Relaxed crystal structures

FeTi2O5 (Cmcm), relaxed in r2SCAN:
{"group": "Cmcm", "cell": {"a": 3.753, "b": 9.698, "c": 10.067}, "sites": [["Fe", "4c", 0, 0.1935, 0.25], ["Ti", "8f", 0, 0.1352, 0.5669], ["O", "4c", 0, 0.7888, 0.25], ["O", "8f", 0, 0.0463, 0.1135], ["O", "8f", 0, 0.3144, 0.0593]]}

In2VO5 (Pnma), relaxed in HSE06:
{"group": "Pnma", "cell": {"a": 7.25, "b": 3.443, "c": 14.892}, "sites": [["In", "4c", 0.1012, 0.25, 0.0834], ["In", "4c", 0.1705, 0.25, 0.74], ["V", "4c", 0.1084, 0.25, 0.4226], ["O", "4c", 0.2392, 0.25, 0.3224], ["O", "4c", 0.3446, 0.25, 0.4938], ["O", "4c", 0.3742, 0.25, 0.1499], ["O", "4c", 0.4304, 0.25, 0.9526], ["O", "4c", 0.437, 0.25, 0.6755]]}

FeTi2O5 (C2/c), relaxed in r2SCAN:
{"group": "C2/c", "cell": {"a": 10.057, "b": 5.101, "c": 7.089, "beta": 111.33}, "sites": [["Ti", "8f", 0.1323, 0.477, 0.2162], ["Fe", "4a", 0, 0, 0], ["O", "4e", 0, 0.2069, 0.25], ["O", "8f", 0.0852, 0.357, 0.9422], ["O", "8f", 0.1932, 0.1763, 0.6621]]}

Al2VO5 (Cmcm), relaxed in r2SCAN:
{"group": "Cmcm", "cell": {"a": 3.542, "b": 9.327, "c": 9.713}, "sites": [["Al", "8f", 0, 0.1413, 0.0551], ["V", "4c", 0, 0.8215, 0.25], ["O", "4c", 0, 0.2473, 0.25], ["O", "8f", 0, 0.045, 0.6159], ["O", "8f", 0, 0.3123, 0.5688]]}
